Relaxed structures from a DFT study of a Ga dangling bond (backed by three N) near the interface of SiO2 on the polar faces of GaN

They can include metastable forms and reference structures, such as a clean host or a free molecule. Learned potentials proposed many of the starting structures, and made any amorphous part.

A reaction's end (FGa79H7N75O73Si33), relaxed in r2SCAN:
268
Lattice="11.4786 0 0 -0.4415 11.4701 0 0.483 -0.349 25.1699" pbc="T T T"
N 2.291 8.876 0.437
N 8.451 7.235 0.513
N 4.586 11.14 0.597
N 9.369 4.214 0.699
N 6.239 4.913 0.743
N 3.212 5.764 0.719
N 0.106 6.511 0.715
N 5.403 8.04 0.687
N 1.879 0.492 0.847
N 1.001 3.503 0.847
N 10.702 9.594 0.824
N 7.714 10.38 0.832
N 10.305 1.219 0.902
N 7.185 1.956 0.89
N 4.099 2.758 0.963
Ga 4.063 9.376 1.215
Ga 3.713 0.915 1.339
Ga 8.003 5.464 1.267
Ga 1.868 7.091 1.264
Ga 10.244 7.767 1.254
Ga 7.189 8.578 1.324
Ga 1.02 10.121 1.319
Ga 6.75 0.143 1.373
Ga 8.965 2.463 1.429
Ga 2.752 4.03 1.442
Ga 11.11 4.771 1.36
Ga 4.987 6.232 1.374
Ga 0.555 1.738 1.493
Ga 5.87 3.218 1.522
Ga 9.444 10.919 1.486
N 1.885 7.079 3.248
N 10.239 7.811 3.243
N 4.079 9.351 3.218
N 6.739 0.157 3.334
N 3.672 0.928 3.322
N 11.134 4.76 3.318
N 8.046 5.532 3.257
N 4.972 6.29 3.317
N 7.176 8.57 3.276
N 1.013 10.104 3.28
N 0.573 1.718 3.413
N 8.938 2.476 3.381
N 5.857 3.228 3.435
N 2.756 4.016 3.375
N 9.404 10.881 3.409
Ga 0.108 6.559 3.904
Ga 8.494 7.298 3.935
Ga 5.4 8.084 3.922
Ga 2.337 8.845 3.93
Ga 10.729 9.576 3.94
Ga 1.905 0.417 3.95
Ga 10.276 1.209 4.009
Ga 7.178 1.935 4.004
Ga 4.075 2.715 3.999
Ga 0.986 3.513 3.997
Ga 9.363 4.278 3.961
Ga 6.304 5.033 3.982
Ga 3.202 5.81 3.956
Ga 7.62 10.352 3.96
Ga 4.533 11.115 3.953
N 1.891 0.425 5.901
N 7.161 1.953 5.941
N 0.985 3.505 5.931
N 9.362 4.287 5.912
N 6.292 5.041 5.931
N 3.212 5.806 5.91
N 0.115 6.561 5.877
N 8.492 7.317 5.898
N 5.411 8.083 5.898
N 2.339 8.852 5.896
N 10.735 9.598 5.892
N 7.615 10.361 5.913
N 4.533 11.124 5.92
N 10.273 1.208 5.951
N 4.072 2.732 5.951
Ga 0.583 1.707 6.547
Ga 8.927 2.493 6.529
Ga 11.136 4.777 6.539
Ga 1.88 7.07 6.531
Ga 10.259 7.828 6.532
Ga 1.012 10.125 6.543
Ga 9.393 10.866 6.518
Ga 6.742 0.168 6.566
Ga 3.644 0.932 6.551
Ga 5.853 3.255 6.561
Ga 2.743 4.029 6.552
Ga 8.044 5.548 6.592
Ga 4.973 6.307 6.58
Ga 7.173 8.587 6.564
Ga 4.1 9.347 6.569
N 6.75 0.18 8.525
N 3.644 0.945 8.505
N 0.597 1.7 8.498
N 8.908 2.499 8.454
N 5.847 3.272 8.512
N 2.72 4.045 8.494
N 11.134 4.764 8.486
N 1.885 7.072 8.485
N 10.25 7.848 8.484
N 7.172 8.601 8.527
N 1.027 10.145 8.506
N 9.403 10.87 8.456
N 8.029 5.551 8.554
N 4.976 6.303 8.556
N 4.11 9.351 8.551
Ga 10.255 1.222 8.997
Ga 7.163 1.986 9.142
Ga 4.055 2.767 9.066
Ga 9.367 4.256 9.137
Ga 0.096 6.561 9.068
Ga 2.316 8.849 9.119
Ga 10.741 9.628 9.13
Ga 4.538 11.169 9.132
Ga 1.905 0.441 9.211
Ga 0.972 3.487 9.163
Ga 3.204 5.795 9.177
Ga 8.494 7.335 9.189
Ga 5.442 8.065 9.213
Ga 7.66 10.382 9.161
Ga 6.276 5.024 9.258
N 10.222 1.253 10.873
N 4.005 2.812 10.951
N 0.091 6.576 10.984
N 7.127 1.992 11.096
N 0.923 3.441 11.141
N 9.36 4.236 11.065
N 3.188 5.804 11.143
N 8.484 7.341 11.141
N 2.333 8.839 11.1
N 10.802 9.652 11.076
N 7.724 10.409 11.112
N 4.525 11.181 11.119
N 5.445 8.083 11.234
N 1.944 0.453 11.268
N 6.248 5.007 11.29
Ga 4.102 9.38 11.505
Ga 1.829 7.052 11.572
Ga 9.528 10.974 11.629
Ga 6.794 0.196 11.723
Ga 3.753 1.095 11.744
Ga 0.437 1.607 11.666
Ga 8.923 2.455 11.691
Ga 5.733 3.163 11.742
Ga 11.113 4.792 11.667
Ga 10.275 7.864 11.668
Ga 2.695 3.998 11.797
Ga 8.081 5.524 11.785
Ga 7.246 8.655 11.881
Ga 1.037 10.112 11.914
Ga 4.923 6.297 11.973
O 11.008 0.314 13.137
O 4.884 2.057 13.202
H 2.689 3.945 13.318
O 9.007 1.967 13.441
O 11.228 5.299 13.417
H 1.078 6.545 13.398
H 1.677 7.064 13.445
F 10.503 8.129 13.397
O 6.659 -0.096 13.472
O 8.534 5.434 13.513
O 1.548 9.776 13.614
O 7.266 8.934 13.673
O 4.8 6.278 13.796
Si 9.882 0.873 14.244
Si 9.903 5.364 14.348
Si 7.069 10.368 14.398
O 8.539 11.06 14.688
Si 4.97 2.421 14.812
O 3.154 8.01 14.797
O 6.137 3.575 14.874
Si 2.421 9.462 14.914
O 3.606 10.576 14.948
Si 3.941 6.62 15.122
O 9.913 4.008 15.222
O 3.511 2.933 15.29
O 2.778 5.477 15.332
O 9.93 6.581 15.429
O 10.66 1.524 15.503
O 0.94 3.472 15.748
O 6.146 10.273 15.743
O 5.385 1.19 15.76
Si 2.465 3.996 15.929
O 7.516 5.721 16.026
Si 4.751 11.064 15.993
Si 10.879 3.042 16.053
Si 6.858 4.226 16.188
O 1.583 9.49 16.28
Si 8.709 6.784 16.45
O 4.806 6.76 16.522
O 8.341 8.372 16.602
O 7.872 3.143 16.819
O 10.559 9.843 16.87
O 5.647 4.414 17.259
O 2.675 4.057 17.505
Si 0.552 9.547 17.5
Si 9.081 9.539 17.469
O 4.204 10.762 17.483
O 10.365 3.117 17.608
O 8.139 10.847 17.685
Si 5.309 5.894 17.836
O 9.189 6.352 17.936
Si 8.813 3.064 18.144
O 0.573 8.135 18.319
O 0.998 10.758 18.504
O 6.645 6.361 18.675
O 8.548 1.686 18.926
Si 2.783 4.822 18.903
O 4.099 5.778 18.898
Si 4.867 -0.246 19.022
Si 8.014 0.17 19.005
O 9.414 9.071 18.995
O 6.425 0.13 19.135
Si 8.164 5.878 19.094
O 8.363 4.263 19.157
O 1.489 5.751 19.168
O 4.027 1.117 19.294
Si 1.013 7.235 19.597
O 2.922 3.616 19.947
Si 1.21 -0.186 20.029
O 3.997 9.989 20.004
O 1.668 1.348 20.276
Si 3.142 2.06 20.284
O 2.279 7.963 20.29
Si 9.468 10.004 20.328
O 8.139 10.913 20.345
O 10.692 11.058 20.386
O 8.605 6.55 20.494
O 11.252 7.024 20.643
Si 2.853 9.323 20.953
O 1.644 10.393 21.051
Si 9.801 7.29 21.302
O 9.572 8.885 21.471
O 3.957 2.183 21.671
O 5.349 0.038 22.326
O 3.246 8.931 22.487
Si 4.838 1.477 22.805
O 9.682 6.729 22.847
O 5.745 8.967 23.399
O 4.909 4.468 23.515
O 11.073 4.582 23.544
O 1.105 7.668 23.513
O 6.052 2.243 23.568
O 9.768 2.238 23.62
O 8.359 4.42 23.628
O 2.322 5.067 23.56
O 1.122 1.213 23.727
O 6.982 6.576 23.658
O 7.788 -0.233 23.794
O 4.286 6.917 23.798
Si 2.275 8.718 23.786
O 8.341 8.651 23.806
Ga 5.603 10.705 23.771
O 9.916 10.671 23.815
Ga 0.75 5.914 23.922
Si 8.537 7.066 23.94
O 1.632 10.219 23.872
O 3.705 1.039 23.954
Si 9.787 3.779 24.043
Ga 6.6 4.014 23.962
Ga 10.856 0.911 24.096
Si 3.773 5.396 24.091
Si 5.74 7.57 24.085
Si 8.449 10.185 24.228
Si 2.309 0.297 24.256
H 7.638 1.578 25.033
H 1.496 3.107 24.993
H 11.132 9.363 24.976
H 4.657 2.44 25.117

A reaction's end (FGa79H7N75O73Si33), relaxed in r2SCAN:
268
Lattice="11.4786 0 0 -0.4415 11.4701 0 0.483 -0.349 25.1699" pbc="T T T"
N 2.319 8.87 0.427
N 8.476 7.224 0.51
N 4.613 11.142 0.595
N 9.402 4.205 0.695
N 6.27 4.906 0.736
N 3.241 5.757 0.712
N 0.135 6.502 0.717
N 5.43 8.04 0.68
N 1.911 0.488 0.84
N 1.032 3.493 0.844
N 10.73 9.588 0.821
N 7.742 10.382 0.841
N 10.335 1.21 0.899
N 7.221 1.95 0.887
N 4.136 2.747 0.958
Ga 4.091 9.374 1.209
Ga 3.741 0.909 1.347
Ga 8.036 5.454 1.267
Ga 1.899 7.086 1.261
Ga 10.274 7.76 1.254
Ga 7.219 8.574 1.323
Ga 1.05 10.115 1.312
Ga 6.779 0.14 1.38
Ga 9.001 2.454 1.434
Ga 2.786 4.019 1.432
Ga 11.143 4.761 1.362
Ga 5.02 6.228 1.363
Ga 0.584 1.728 1.495
Ga 5.906 3.212 1.518
Ga 9.476 10.913 1.492
N 1.925 7.071 3.241
N 10.278 7.799 3.242
N 4.12 9.341 3.209
N 6.784 0.145 3.339
N 3.708 0.913 3.324
N 11.175 4.745 3.319
N 8.091 5.517 3.254
N 5.018 6.279 3.304
N 7.221 8.559 3.275
N 1.049 10.094 3.273
N 0.611 1.702 3.415
N 8.985 2.46 3.384
N 5.904 3.214 3.431
N 2.796 4.001 3.365
N 9.448 10.87 3.415
Ga 3.247 5.798 3.938
Ga 0.148 6.546 3.9
Ga 8.536 7.282 3.939
Ga 5.445 8.073 3.914
Ga 2.378 8.839 3.921
Ga 10.77 9.563 3.946
Ga 4.577 11.101 3.949
Ga 1.94 0.4 3.957
Ga 10.318 1.193 4.027
Ga 7.227 1.923 4.008
Ga 4.119 2.703 3.99
Ga 1.029 3.497 3.995
Ga 9.405 4.261 3.967
Ga 6.349 5.021 3.976
Ga 7.667 10.337 3.969
N 1.93 0.401 5.91
N 7.226 1.934 5.945
N 4.127 2.712 5.938
N 1.037 3.483 5.929
N 9.412 4.26 5.919
N 6.351 5.023 5.923
N 3.271 5.791 5.883
N 0.164 6.544 5.87
N 8.544 7.291 5.904
N 5.468 8.07 5.884
N 2.389 8.848 5.883
N 10.781 9.576 5.9
N 7.679 10.341 5.924
N 4.591 11.106 5.91
N 10.327 1.183 5.974
Ga 3.695 0.908 6.529
Ga 5.911 3.236 6.546
Ga 2.802 4.018 6.53
Ga 11.186 4.758 6.53
Ga 1.942 7.059 6.5
Ga 10.309 7.808 6.542
Ga 6.801 0.147 6.564
Ga 0.633 1.691 6.567
Ga 8.988 2.471 6.56
Ga 8.099 5.523 6.605
Ga 5.03 6.293 6.562
Ga 7.228 8.565 6.57
Ga 4.154 9.327 6.559
Ga 1.052 10.097 6.562
Ga 9.454 10.841 6.555
N 1.968 7.066 8.429
N 6.82 0.155 8.517
N 3.697 0.91 8.473
N 0.658 1.689 8.534
N 8.987 2.467 8.496
N 5.914 3.244 8.49
N 2.796 4.034 8.464
N 11.191 4.742 8.472
N 5.049 6.29 8.525
N 10.306 7.81 8.494
N 7.244 8.573 8.534
N 4.178 9.327 8.53
N 1.057 10.104 8.537
N 9.48 10.834 8.507
N 8.092 5.511 8.575
Ga 4.119 2.734 9.02
Ga 0.202 6.541 9.027
Ga 10.321 1.182 9.058
Ga 7.221 1.958 9.142
Ga 1.054 3.509 9.136
Ga 2.386 8.819 9.128
Ga 4.601 11.145 9.103
Ga 1.973 0.398 9.188
Ga 9.443 4.233 9.176
Ga 6.316 4.998 9.244
Ga 3.271 5.8 9.151
Ga 8.553 7.297 9.206
Ga 5.508 8.042 9.207
Ga 10.787 9.556 9.213
Ga 7.72 10.354 9.18
N 4.079 2.746 10.891
N 0.268 6.551 10.899
N 10.332 1.195 10.967
N 7.194 1.962 11.091
N 1.032 3.504 11.132
N 9.454 4.212 11.129
N 3.28 5.812 11.068
N 2.425 8.849 11.073
N 7.783 10.382 11.123
N 4.592 11.171 11.067
N 8.533 7.281 11.174
N 5.523 8.066 11.236
N 10.826 9.497 11.22
N 1.996 0.417 11.277
N 6.261 4.971 11.266
Ga 0.588 1.688 11.495
Ga 4.184 9.376 11.475
Ga 6.846 0.167 11.719
Ga 3.82 1.057 11.716
Ga 8.988 2.42 11.723
Ga 5.78 3.124 11.712
Ga 2.849 4.024 11.733
Ga 11.214 4.888 11.698
Ga 1.953 7.051 11.748
Ga 10.368 7.624 11.694
Ga 9.572 10.894 11.747
Ga 8.074 5.458 11.788
Ga 7.308 8.633 11.896
Ga 1.109 10.044 11.902
Ga 4.946 6.288 11.966
O 10.516 6.178 13.062
O 4.911 1.994 13.187
H 3.251 3.936 13.2
H 1.781 7.066 13.26
O 10.719 0.022 13.36
O 8.84 1.891 13.449
O 6.09 11.154 13.409
F 1.014 4.696 13.515
O 8.157 5.251 13.587
O 1.389 9.686 13.647
O 7.439 8.905 13.704
O 4.685 6.418 13.798
H 1.654 5.18 14.122
Si 9.675 0.82 14.33
Si 9.57 5.596 14.267
Si 6.967 10.279 14.441
Si 4.924 2.365 14.793
O 5.973 3.615 14.906
O 10.172 4.273 14.976
Si 2.261 9.464 14.964
O 3.431 10.6 14.954
O 8.247 11.157 14.961
Si 3.802 6.623 15.129
O 2.993 8.015 15.061
O 2.637 5.378 15.191
O 3.451 2.829 15.31
O 9.545 6.813 15.332
O 10.473 1.651 15.479
O 5.387 1.125 15.712
O 5.933 10.09 15.693
O 0.936 3.362 15.861
Si 10.811 3.158 15.964
Si 2.443 3.906 15.962
Si 4.632 11.015 15.966
O 7.27 5.817 16.055
Si 6.71 4.277 16.193
O 1.384 9.631 16.296
Si 8.422 6.917 16.471
O 4.605 6.606 16.567
O 7.853 3.26 16.698
O 8.065 8.488 16.689
O 10.359 9.887 16.873
O 5.596 4.364 17.375
O 10.263 3.32 17.5
O 2.732 4.164 17.494
Si 0.36 9.618 17.515
Si 8.884 9.637 17.506
O 4.132 10.788 17.485
O 7.937 10.931 17.719
Si 5.191 5.847 17.91
O 9.034 6.441 17.892
Si 8.735 3.167 18.067
O 0.43 8.179 18.286
O 0.78 10.807 18.551
O 6.524 6.407 18.699
O 8.478 1.787 18.849
Si 2.687 4.851 18.943
Si 4.757 -0.174 19.01
Si 7.881 0.297 19.027
O 4.032 5.758 19.032
O 9.266 9.184 19.024
O 8.261 4.33 19.105
O 1.386 5.794 19.119
Si 8.056 5.941 19.085
O 6.289 0.297 19.177
O 3.852 1.157 19.236
Si 0.917 7.287 19.552
O 2.72 3.613 19.955
O 3.903 10.061 19.998
Si 1.079 -0.177 20.1
O 2.217 7.993 20.201
Si 3.031 2.071 20.303
O 1.572 1.339 20.385
Si 9.32 10.09 20.374
O 8.02 11.047 20.368
O 8.533 6.588 20.478
O 10.568 11.107 20.503
O 11.17 7.114 20.618
Si 2.779 9.332 20.921
O 1.532 10.353 21.058
Si 9.719 7.345 21.289
O 9.411 8.927 21.478
O 3.955 2.195 21.624
O 5.339 0.046 22.323
O 3.219 8.896 22.427
Si 4.836 1.497 22.776
O 9.657 6.75 22.819
O 5.726 8.977 23.394
O 6.064 2.256 23.525
O 4.931 4.48 23.5
O 11.08 4.602 23.53
O 1.108 7.672 23.52
O 9.796 2.239 23.612
O 8.382 4.423 23.627
O 2.341 5.067 23.553
O 6.983 6.573 23.65
O 1.134 1.198 23.721
O 7.805 -0.238 23.79
O 4.292 6.925 23.797
O 8.322 8.644 23.841
Si 2.298 8.709 23.77
Ga 5.614 10.721 23.765
O 9.928 10.659 23.813
O 3.707 1.083 23.934
Ga 0.772 5.914 23.926
Si 8.537 7.058 23.944
O 1.69 10.223 23.861
Si 9.811 3.779 24.04
Ga 6.619 4.016 23.952
Ga 10.871 0.901 24.095
Si 3.792 5.398 24.086
Si 5.749 7.578 24.079
Si 8.462 10.181 24.24
Si 2.335 0.303 24.251
H 7.681 1.568 25.031
H 1.523 3.092 24.99
H 11.155 9.355 24.973
H 4.691 2.419 25.113

A reaction's end (FGa79H7N75O73Si33), relaxed in r2SCAN:
268
Lattice="11.4786 0 0 -0.4415 11.4701 0 0.483 -0.349 25.1699" pbc="T T T"
N 2.319 8.868 0.426
N 8.474 7.222 0.518
N 4.613 11.139 0.596
N 9.401 4.204 0.695
N 6.269 4.904 0.736
N 3.241 5.756 0.713
N 0.133 6.5 0.716
N 5.428 8.037 0.682
N 1.909 0.483 0.84
N 1.031 3.491 0.844
N 10.729 9.584 0.822
N 7.74 10.381 0.845
N 10.335 1.208 0.898
N 7.219 1.948 0.886
N 4.134 2.746 0.959
Ga 4.089 9.372 1.208
Ga 3.74 0.906 1.341
Ga 8.034 5.451 1.268
Ga 1.898 7.084 1.258
Ga 10.272 7.756 1.255
Ga 7.216 8.573 1.325
Ga 1.05 10.109 1.31
Ga 6.777 0.139 1.38
Ga 8.999 2.452 1.43
Ga 2.785 4.018 1.431
Ga 11.142 4.759 1.36
Ga 5.019 6.226 1.363
Ga 0.583 1.725 1.493
Ga 5.905 3.21 1.517
Ga 9.476 10.911 1.491
N 1.924 7.068 3.241
N 10.277 7.796 3.245
N 4.117 9.337 3.212
N 6.782 0.143 3.34
N 3.707 0.909 3.32
N 11.174 4.744 3.319
N 8.089 5.514 3.255
N 5.017 6.276 3.305
N 7.219 8.556 3.278
N 1.048 10.088 3.274
N 0.609 1.698 3.413
N 8.982 2.458 3.381
N 5.903 3.212 3.43
N 2.796 3.999 3.365
N 9.447 10.866 3.414
Ga 3.245 5.797 3.938
Ga 0.149 6.544 3.9
Ga 8.535 7.278 3.939
Ga 5.442 8.07 3.914
Ga 2.376 8.834 3.924
Ga 10.768 9.56 3.945
Ga 4.575 11.098 3.948
Ga 1.94 0.396 3.951
Ga 10.315 1.19 4.022
Ga 7.226 1.921 4.008
Ga 4.119 2.698 3.985
Ga 1.028 3.494 3.992
Ga 9.403 4.257 3.964
Ga 6.347 5.018 3.977
Ga 7.666 10.336 3.967
N 1.932 0.393 5.904
N 7.226 1.933 5.946
N 4.128 2.706 5.931
N 1.036 3.478 5.926
N 9.409 4.256 5.915
N 6.349 5.021 5.925
N 3.269 5.791 5.886
N 0.165 6.541 5.874
N 8.542 7.287 5.905
N 5.464 8.066 5.887
N 2.386 8.84 5.891
N 10.779 9.573 5.9
N 7.675 10.338 5.921
N 4.589 11.103 5.911
N 10.32 1.18 5.968
Ga 3.693 0.906 6.527
Ga 5.908 3.232 6.547
Ga 2.805 4.012 6.518
Ga 11.182 4.753 6.524
Ga 1.94 7.052 6.511
Ga 10.307 7.805 6.54
Ga 6.799 0.146 6.562
Ga 0.629 1.68 6.553
Ga 8.987 2.471 6.562
Ga 8.099 5.516 6.607
Ga 5.029 6.29 6.564
Ga 7.225 8.564 6.565
Ga 4.153 9.326 6.559
Ga 1.05 10.094 6.56
Ga 9.45 10.839 6.551
N 2.804 4.029 8.447
N 6.816 0.154 8.515
N 3.694 0.908 8.473
N 0.653 1.669 8.511
N 8.988 2.471 8.501
N 5.911 3.242 8.49
N 11.189 4.736 8.464
N 5.048 6.286 8.533
N 1.966 7.055 8.458
N 10.303 7.806 8.494
N 7.234 8.574 8.526
N 4.174 9.326 8.536
N 1.055 10.097 8.54
N 9.475 10.829 8.503
N 8.097 5.504 8.577
Ga 4.117 2.732 9.031
Ga 0.18 6.525 9.027
Ga 10.318 1.177 9.052
Ga 7.219 1.959 9.14
Ga 1.059 3.491 9.101
Ga 3.283 5.772 9.148
Ga 2.388 8.826 9.116
Ga 4.599 11.148 9.106
Ga 1.971 0.395 9.183
Ga 9.453 4.234 9.198
Ga 6.322 4.992 9.247
Ga 8.543 7.298 9.196
Ga 5.507 8.041 9.211
Ga 10.779 9.554 9.213
Ga 7.714 10.353 9.178
N 4.069 2.757 10.9
N 0.238 6.541 10.915
N 10.328 1.191 10.962
N 1.046 3.463 11.037
N 7.189 1.969 11.085
N 3.283 5.792 11.103
N 8.512 7.293 11.146
N 2.422 8.842 11.104
N 7.773 10.385 11.119
N 4.582 11.172 11.068
N 9.471 4.224 11.16
N 5.517 8.065 11.236
N 10.817 9.5 11.216
N 1.997 0.402 11.283
N 6.264 4.97 11.264
Ga 0.591 1.686 11.462
Ga 1.944 7.038 11.518
Ga 4.197 9.383 11.497
Ga 6.845 0.177 11.721
Ga 3.819 1.067 11.724
Ga 8.987 2.425 11.718
Ga 5.771 3.127 11.716
Ga 10.329 7.643 11.708
Ga 9.557 10.899 11.748
Ga 2.785 3.996 11.783
Ga 11.249 4.846 11.776
Ga 8.079 5.474 11.789
Ga 7.302 8.638 11.898
Ga 1.082 10.057 11.919
Ga 4.974 6.284 11.989
O 10.465 6.343 13.092
O 4.909 1.998 13.186
H 3.196 3.913 13.242
F 0.874 4.723 13.246
O 10.702 0.005 13.364
O 8.803 1.862 13.425
H 1.482 6.475 13.37
H 1.728 7.214 13.412
O 6.068 11.136 13.398
O 8.121 5.373 13.591
O 1.388 9.574 13.636
O 7.448 8.917 13.704
O 4.746 6.462 13.803
Si 9.662 0.826 14.325
Si 9.544 5.693 14.271
Si 6.957 10.284 14.443
Si 4.901 2.384 14.795
O 5.968 3.624 14.896
O 10.106 4.316 14.913
O 3.035 8.022 15.001
Si 2.27 9.453 14.971
O 3.4 10.625 14.953
O 8.228 11.172 14.968
Si 3.886 6.646 15.163
O 3.429 2.836 15.3
O 2.8 5.423 15.287
O 10.469 1.698 15.431
O 9.554 6.849 15.398
O 5.375 1.138 15.703
O 0.912 3.458 15.734
O 5.91 10.097 15.683
Si 10.802 3.223 15.889
Si 2.43 3.967 15.911
Si 4.617 11.033 15.961
O 7.293 5.806 16.085
Si 6.695 4.28 16.195
O 1.384 9.59 16.296
Si 8.417 6.926 16.518
O 4.721 6.744 16.583
O 7.811 3.242 16.714
O 8.036 8.494 16.723
O 10.356 9.868 16.867
O 5.549 4.399 17.341
O 10.254 3.365 17.435
O 2.618 4.083 17.494
Si 0.354 9.598 17.515
Si 8.883 9.637 17.515
O 4.129 10.8 17.483
O 7.95 10.939 17.719
Si 5.194 5.886 17.905
O 9.027 6.466 17.941
Si 8.747 3.174 18.046
O 0.422 8.166 18.291
O 0.777 10.796 18.543
O 8.519 1.791 18.838
O 6.517 6.383 18.75
Si 2.657 4.83 18.906
Si 4.772 -0.169 19.01
Si 7.9 0.31 19.024
O 3.981 5.774 18.96
O 9.276 9.192 19.032
O 8.277 4.322 19.105
O 1.364 5.781 19.134
Si 8.054 5.93 19.12
O 6.306 0.307 19.167
O 3.868 1.158 19.247
Si 0.915 7.278 19.558
O 2.752 3.627 19.963
O 3.924 10.055 19.991
Si 1.089 -0.173 20.089
O 2.216 7.997 20.198
Si 3.036 2.08 20.299
O 1.574 1.348 20.36
Si 9.327 10.096 20.383
O 8.033 11.061 20.369
O 8.532 6.57 20.518
O 10.584 11.102 20.515
O 11.171 7.121 20.634
Si 2.79 9.334 20.91
O 1.557 10.371 21.048
Si 9.72 7.347 21.304
O 9.403 8.929 21.486
O 3.943 2.189 21.635
O 5.343 0.045 22.321
O 3.221 8.897 22.422
Si 4.833 1.493 22.777
O 9.671 6.759 22.84
O 5.724 8.975 23.395
O 6.061 2.253 23.529
O 4.931 4.48 23.501
O 11.082 4.595 23.531
O 1.111 7.668 23.518
O 9.793 2.234 23.616
O 8.381 4.421 23.627
O 2.339 5.064 23.558
O 1.135 1.196 23.721
O 6.984 6.57 23.654
O 7.804 -0.238 23.794
O 4.291 6.923 23.797
O 8.315 8.643 23.849
Si 2.3 8.706 23.763
Ga 5.614 10.718 23.763
O 9.927 10.654 23.817
O 3.711 1.07 23.941
Ga 0.769 5.912 23.922
O 1.687 10.218 23.859
Si 9.81 3.776 24.039
Ga 6.619 4.014 23.951
Si 8.537 7.057 23.952
Ga 10.872 0.897 24.092
Si 3.791 5.397 24.086
Si 5.749 7.576 24.08
Si 2.334 0.297 24.25
Si 8.46 10.18 24.244
H 7.677 1.566 25.03
H 1.522 3.091 24.99
H 11.154 9.35 24.974
H 4.693 2.42 25.113
